Relaxed structures: Pnma NaMgF3(001) on R-3c LaAlO3(10-14)

1 cell of NaMgF3(001) on 1 of LaAlO3(10-14), with [100] along [1-210]; the film is strained by +0.1% and −1.7% in the plane and +0.9% along its normal. The learned potential PET-MAD placed the film on the substrate, for up to three pairs of terminations. DFT then relaxed up to 6 Å on each side of the interface, with the rest of the substrate held and the rest of the film rigid, and the same atoms of each slab alone.

The interface (14 Al, 42 F, 14 La, 14 Mg, 14 Na and 42 O atoms), relaxed in r2SCAN+rVV10:
140
Lattice="5.3496 0 0 0 7.5583 0 0 0 50.4" pbc="T T F"
O 4.331 3.742 6.818
O 4.316 7.544 6.862
O 2.484 1.871 7.726
La 5.292 1.87 7.819
O 2.603 5.635 7.785
La 5.268 5.641 7.783
Al 2.841 3.738 7.908
Al 2.821 7.549 7.93
O 1.249 7.492 9.007
O 1.307 3.794 9.084
O 3.935 3.668 9.334
O 3.873 0.053 9.401
O 0.126 1.863 10.544
Al 5.344 3.751 10.524
La 2.647 5.626 10.522
O 5.26 5.645 10.505
Al 0.007 7.535 10.523
La 2.646 1.879 10.569
O 1.434 7.44 11.765
O 4.011 3.67 11.879
O 1.331 3.849 11.868
O 4.123 0.06 11.986
La 0 1.868 13.199
O 2.524 1.868 13.199
Al 2.675 3.758 13.199
La 0 5.647 13.199
O 2.825 5.647 13.199
Al 2.675 7.537 13.199
O 4.087 3.655 14.459
O 1.262 7.434 14.459
O 3.937 0.089 14.609
O 1.413 3.868 14.609
O 0.15 1.875 15.869
La 2.675 1.875 15.869
Al 0 3.765 15.869
La 2.675 5.654 15.869
O 5.199 5.654 15.869
Al 0 7.544 15.869
O 3.937 3.662 17.129
O 1.413 7.441 17.129
O 4.087 0.096 17.279
O 1.262 3.875 17.279
La 0 1.882 18.539
O 2.524 1.882 18.539
Al 2.675 3.772 18.539
La 0 5.662 18.539
O 2.825 5.662 18.539
Al 2.675 7.551 18.539
O 4.101 3.689 19.785
O 3.987 0.083 19.893
O 1.311 7.433 19.86
O 1.42 3.895 19.966
Al 5.339 0.006 21.209
O 0.159 1.887 21.167
La 2.662 1.881 21.206
Al 0.005 3.769 21.211
La 2.668 5.676 21.228
O 5.221 5.665 21.271
O 3.923 3.623 22.422
O 3.982 0.156 22.487
O 1.306 7.512 22.625
O 1.248 3.823 22.691
O 2.801 5.668 23.737
La 5.321 1.888 23.833
Al 2.758 3.782 23.89
La 5.323 5.675 23.872
Al 2.77 7.556 23.897
O 2.511 1.889 23.987
O 4.228 3.785 25.022
O 4.203 7.549 25.062
F 1.553 4.063 25.402
F 1.525 7.279 25.37
F 0.41 1.89 26.337
Na 2.709 1.885 26.394
Na 2.881 5.678 26.486
Mg 5.297 0.04 26.706
Mg 5.304 3.741 26.696
F 5.231 5.669 26.942
F 3.745 0.434 27.797
F 3.738 3.357 27.777
F 1.026 0.226 28.317
F 1.018 3.554 28.321
F 2.595 5.67 28.78
Na 5.099 1.891 29.304
Mg 2.663 3.782 29.357
Na 0.257 5.667 29.361
Mg 2.664 7.557 29.364
F 2.775 1.892 29.877
F 4.27 4.151 30.426
F 4.271 7.184 30.429
F 1.597 4.178 30.96
F 1.598 7.16 30.962
F 0.165 1.889 31.518
Mg 0.002 0 32.032
Mg 0.002 3.779 32.032
Na 2.954 5.669 31.965
Na 2.399 1.889 32.098
F 5.189 5.668 32.546
F 3.755 0.382 33.095
F 3.754 3.397 33.096
F 1.08 0.381 33.626
F 1.079 3.398 33.628
F 2.513 5.668 34.176
Na 5.075 1.889 34.623
Mg 2.677 0 34.689
Mg 2.676 3.779 34.69
Na 0.28 5.668 34.756
F 2.841 1.889 35.203
F 4.274 4.161 35.752
F 4.274 7.175 35.753
F 1.601 4.158 36.285
F 1.599 7.178 36.283
F 0.165 1.889 36.833
Mg 0.002 0 37.347
Mg 0.002 3.779 37.347
Na 2.954 5.669 37.28
Na 2.399 1.889 37.413
F 5.189 5.668 37.861
F 3.755 0.382 38.41
F 3.754 3.397 38.41
F 1.099 0.374 38.949
F 1.099 3.405 38.951
F 2.531 5.67 39.547
Mg 2.695 0.003 40.037
Na 5.139 1.887 39.99
Mg 2.695 3.778 40.037
Na 0.296 5.669 40.026
F 2.876 1.891 40.554
F 4.385 4.082 40.976
F 4.385 7.257 40.977
F 1.625 4.061 41.68
F 1.621 7.28 41.679
F 0.295 1.892 42.669
Mg 5.27 3.847 42.653
Mg 5.269 7.495 42.654
Na 2.644 1.893 42.816
Na 2.658 5.672 43.101
F 0.276 5.671 43.281
F 3.651 0.079 43.619
F 3.653 3.704 43.617

The strained slab of Pnma NaMgF3(001) alone (42 F, 14 Mg and 14 Na atoms), relaxed in r2SCAN+rVV10:
70
Lattice="5.3496 0 0 0 7.5583 0 0 0 32" pbc="T T F"
F 1.709 3.854 7.079
F 1.708 7.482 7.078
F 5.084 1.888 7.402
Na 2.706 1.889 7.596
Na 2.713 5.669 7.862
Mg 0.085 0.066 8.024
Mg 0.086 3.71 8.025
F 5.068 5.667 8.036
F 3.741 0.284 9.013
F 3.741 3.49 9.014
F 0.972 0.307 9.707
F 0.972 3.465 9.707
F 2.471 5.666 10.13
Mg 2.659 3.777 10.647
Mg 2.659 7.554 10.646
Na 5.056 1.885 10.658
Na 0.222 5.664 10.692
F 2.83 1.886 11.141
F 4.257 4.154 11.732
F 4.258 7.176 11.731
F 1.605 4.148 12.281
F 1.606 7.182 12.281
F 0.16 1.886 12.825
Mg 5.347 3.775 13.339
Na 2.95 5.665 13.273
Mg 5.347 7.554 13.339
Na 2.395 1.886 13.405
F 5.184 5.664 13.853
F 3.75 0.378 14.402
F 3.75 3.393 14.403
F 1.075 0.378 14.933
F 1.075 3.394 14.935
F 2.509 5.665 15.483
Na 5.07 1.885 15.93
Mg 2.672 3.775 15.997
Mg 2.673 7.554 15.996
Na 0.275 5.665 16.063
F 2.837 1.885 16.51
F 4.27 4.157 17.059
F 4.27 7.171 17.06
F 1.596 4.154 17.593
F 1.595 7.174 17.59
F 0.16 1.886 18.14
Na 2.95 5.665 18.587
Na 2.395 1.886 18.72
Mg 5.347 3.775 18.654
Mg 5.347 7.554 18.654
F 5.184 5.664 19.168
F 3.75 0.378 19.717
F 3.75 3.393 19.717
F 1.095 0.37 20.256
F 1.095 3.401 20.258
F 2.527 5.666 20.854
Na 5.135 1.884 21.297
Mg 2.691 3.774 21.344
Na 0.292 5.665 21.333
Mg 2.691 7.557 21.344
F 2.871 1.887 21.861
F 4.38 4.078 22.283
F 4.38 7.253 22.284
F 1.621 4.057 22.987
F 1.617 7.276 22.986
F 0.291 1.888 23.976
Mg 5.266 3.843 23.96
Mg 5.264 7.491 23.961
Na 2.64 1.889 24.123
Na 2.654 5.668 24.408
F 0.272 5.667 24.588
F 3.647 0.075 24.926
F 3.649 3.7 24.924

The interface (14 Al, 42 F, 14 La, 14 Mg, 14 Na and 42 O atoms), relaxed in r2SCAN+rVV10:
140
Lattice="5.3496 0 0 0 7.5583 0 0 0 50.4" pbc="T T F"
O 3.652 3.746 6.825
O 1.693 7.523 6.823
O 0.055 1.879 7.786
La 2.665 1.887 7.79
La 2.684 5.663 7.79
O 5.296 5.656 7.788
Al 5.129 3.759 7.91
Al 0.22 7.539 7.91
O 3.93 0.034 8.968
O 1.417 3.813 8.973
O 4.14 3.696 9.399
O 1.208 7.476 9.399
La 0.002 1.863 10.538
O 2.571 1.865 10.516
Al 2.689 3.753 10.522
O 2.78 5.645 10.515
La 5.347 5.641 10.539
Al 2.66 7.532 10.521
O 4.055 0.058 11.812
O 1.296 3.838 11.814
O 3.959 3.661 11.922
O 1.392 7.439 11.923
O 0.15 1.861 13.197
La 2.675 1.861 13.197
Al 0 3.75 13.197
La 2.675 5.64 13.197
O 5.199 5.64 13.197
Al 0 7.53 13.197
O 3.937 3.647 14.457
O 1.413 7.427 14.457
O 4.087 0.081 14.607
O 1.262 3.861 14.607
La 0 1.868 15.866
O 2.524 1.868 15.866
Al 2.675 3.758 15.866
La 0 5.647 15.866
O 2.825 5.647 15.866
Al 2.675 7.537 15.866
O 4.087 3.655 17.126
O 1.262 7.434 17.126
O 3.937 0.089 17.276
O 1.413 3.868 17.276
O 0.15 1.875 18.536
La 2.675 1.875 18.536
Al 0 3.765 18.536
La 2.675 5.654 18.536
O 5.199 5.654 18.536
Al 0 7.544 18.536
O 4 0.108 19.854
O 4.002 3.654 19.87
O 1.327 3.831 19.88
O 1.326 7.475 19.897
O 2.781 5.654 21.145
La 5.343 1.877 21.206
Al 2.663 3.779 21.206
La 0.007 5.653 21.225
Al 2.704 7.529 21.207
O 2.578 1.873 21.28
O 4.117 7.51 22.427
O 1.305 3.899 22.487
O 3.971 3.783 22.629
O 1.444 7.423 22.688
O 0.066 1.867 23.713
La 2.655 1.875 23.841
Al 0.112 3.752 23.901
La 2.703 5.645 23.856
Al 5.257 7.554 23.898
O 5.318 5.654 24.015
O 3.796 0.131 25.004
O 1.478 3.619 25.133
F 4.131 3.599 25.259
F 1.144 0.148 25.422
F 2.581 5.672 26.346
Na 5.301 1.885 26.477
Na 0.152 5.606 26.483
Mg 2.689 3.779 26.704
Mg 2.821 7.541 26.707
F 2.841 1.885 27.027
F 4.277 4.162 27.802
F 4.398 7.155 27.759
F 1.622 4.088 28.281
F 1.724 7.284 28.309
F 0.182 1.884 28.788
Na 2.988 5.654 29.285
Na 2.468 1.872 29.376
Mg 0.037 3.767 29.362
Mg 0.079 7.551 29.355
F 5.271 5.662 29.879
F 3.816 0.37 30.422
F 3.795 3.383 30.427
F 1.137 0.388 30.957
F 1.126 3.381 30.953
F 2.564 5.659 31.513
Na 5.124 1.88 31.96
Mg 2.726 3.769 32.027
Mg 2.727 7.548 32.027
Na 0.329 5.659 32.093
F 2.889 1.879 32.541
F 4.324 4.151 33.09
F 4.324 7.166 33.091
F 1.649 4.151 33.621
F 1.649 7.167 33.623
F 0.215 1.879 34.171
Na 3.003 5.658 34.618
Mg 0.051 3.769 34.684
Mg 0.052 7.548 34.685
Na 2.449 1.879 34.751
F 5.237 5.658 35.198
F 3.804 0.372 35.747
F 3.804 3.386 35.748
F 1.128 0.369 36.281
F 1.129 3.389 36.278
F 2.564 5.659 36.828
Na 5.124 1.88 37.275
Mg 2.726 3.769 37.342
Mg 2.727 7.548 37.342
Na 0.329 5.659 37.408
F 2.889 1.879 37.855
F 4.324 4.151 38.405
F 4.324 7.166 38.405
F 1.629 4.143 38.944
F 1.629 7.174 38.946
F 0.197 1.881 39.542
Na 2.432 1.88 40.021
Mg 0.033 3.772 40.032
Na 2.939 5.657 39.986
Mg 0.033 7.548 40.032
F 5.202 5.66 40.549
F 3.693 0.293 40.971
F 3.693 3.468 40.972
F 1.104 0.272 41.675
F 1.107 3.491 41.674
Mg 2.808 0.058 42.648
Mg 2.809 3.706 42.649
F 2.433 5.661 42.664
Na 0.084 5.662 42.811
Na 0.07 1.883 43.096
F 2.452 1.882 43.276
F 4.427 3.848 43.614
F 4.425 7.473 43.612

The interface (14 Al, 42 F, 14 La, 14 Mg, 14 Na and 42 O atoms), relaxed in r2SCAN+rVV10:
140
Lattice="5.3496 0 0 0 7.5583 0 0 0 50.4" pbc="T T F"
O 1.676 3.75 6.622
O 3.669 7.53 6.625
O 0.037 1.844 7.596
La 2.666 1.843 7.572
La 2.683 5.625 7.572
O 5.315 5.625 7.594
Al 0.211 3.741 7.714
Al 5.137 7.52 7.714
O 3.907 3.704 8.723
O 1.441 7.483 8.728
O 4.159 0.001 9.224
O 1.188 3.781 9.222
La 0.007 1.851 10.327
O 2.598 1.855 10.3
Al 2.676 3.744 10.306
O 2.753 5.633 10.301
La 5.341 5.63 10.327
Al 2.672 7.523 10.307
O 4.128 3.674 11.52
O 1.222 7.453 11.521
O 3.88 0.045 11.787
O 1.469 3.824 11.788
O 0.15 1.861 12.982
La 2.675 1.861 12.982
Al 0 3.75 12.982
La 2.675 5.64 12.982
O 5.199 5.64 12.982
Al 0 7.53 12.982
O 3.937 3.647 14.241
O 1.413 7.427 14.241
O 4.087 0.081 14.391
O 1.262 3.861 14.391
La 0 1.868 15.651
O 2.524 1.868 15.651
Al 2.675 3.758 15.651
La 0 5.647 15.651
O 2.825 5.647 15.651
Al 2.675 7.537 15.651
O 4.087 3.655 16.911
O 1.262 7.434 16.911
O 3.937 0.089 17.061
O 1.413 3.868 17.061
O 0.15 1.875 18.321
La 2.675 1.875 18.321
Al 0 3.765 18.321
La 2.675 5.654 18.321
O 5.199 5.654 18.321
Al 0 7.544 18.321
O 1.485 7.449 19.498
O 3.905 3.704 19.553
O 4.141 0.056 19.803
O 1.228 3.859 19.797
Al 2.663 0.006 20.996
O 2.579 1.889 20.956
La 5.343 1.903 20.983
Al 2.679 3.763 21.02
La 5.334 5.66 20.973
O 2.763 5.66 21.054
O 1.149 7.557 22.03
O 4.117 3.671 22.188
O 3.842 0.11 22.599
O 1.469 3.77 22.614
O 5.256 5.687 23.517
Al 0.161 7.549 23.514
Al 5.227 3.787 23.616
O 0.052 1.87 23.743
La 2.659 1.905 23.797
La 2.712 5.668 23.761
O 1.537 7.415 24.633
O 4.041 3.812 24.943
F 1.661 4.471 25.719
F 2.298 1.737 26.125
F 3.633 6.548 26.222
Na 0.874 6.394 26.593
Na 0.602 2.848 26.828
Mg 3.48 4.414 26.754
Mg 3.552 0.771 27.148
F 3.932 2.655 27.641
F 5.299 0.417 27.846
F 5.085 4.933 27.883
F 2.418 4.914 28.336
F 2.569 0.312 28.671
F 1.098 2.652 29.042
Mg 0.868 4.556 29.476
Na 3.8 6.236 29.515
Mg 0.885 0.758 29.552
Na 3.258 2.669 29.726
F 0.681 6.427 30.052
F 4.65 1.171 30.624
F 4.638 4.191 30.604
F 1.976 4.201 31.103
F 1.944 1.156 31.183
F 3.397 6.448 31.702
Na 0.607 2.669 32.149
Mg 3.56 0.779 32.216
Mg 3.559 4.558 32.216
Na 1.162 6.448 32.282
F 3.722 2.669 32.73
F 5.157 0.397 33.28
F 5.156 4.941 33.279
F 2.482 0.398 33.812
F 2.482 4.94 33.81
F 1.048 2.669 34.36
Na 3.836 6.448 34.807
Mg 0.885 0.779 34.874
Na 3.281 2.669 34.94
Mg 0.884 4.559 34.873
F 0.72 6.448 35.387
F 4.636 1.162 35.936
F 4.637 4.176 35.937
F 1.961 1.159 36.469
F 1.962 4.178 36.467
F 3.397 6.448 37.017
Mg 3.56 0.779 37.531
Na 0.607 2.669 37.464
Mg 3.559 4.558 37.531
Na 1.162 6.448 37.597
F 3.722 2.669 38.044
F 5.157 0.397 38.594
F 5.156 4.941 38.594
F 2.462 0.405 39.135
F 2.462 4.933 39.133
F 1.03 2.67 39.731
Mg 0.866 0.779 40.221
Na 3.265 2.67 40.21
Mg 0.866 4.561 40.221
Na 3.772 6.446 40.175
F 0.686 6.45 40.738
F 4.526 1.082 41.16
F 4.526 4.258 41.161
F 1.936 1.061 41.864
F 1.94 4.28 41.863
Mg 3.641 0.847 42.837
Mg 3.642 4.495 42.838
F 3.266 6.451 42.853
Na 0.917 6.452 43
Na 0.903 2.672 43.285
F 3.285 2.671 43.465
F 5.258 0.705 43.801
F 5.26 4.638 43.803
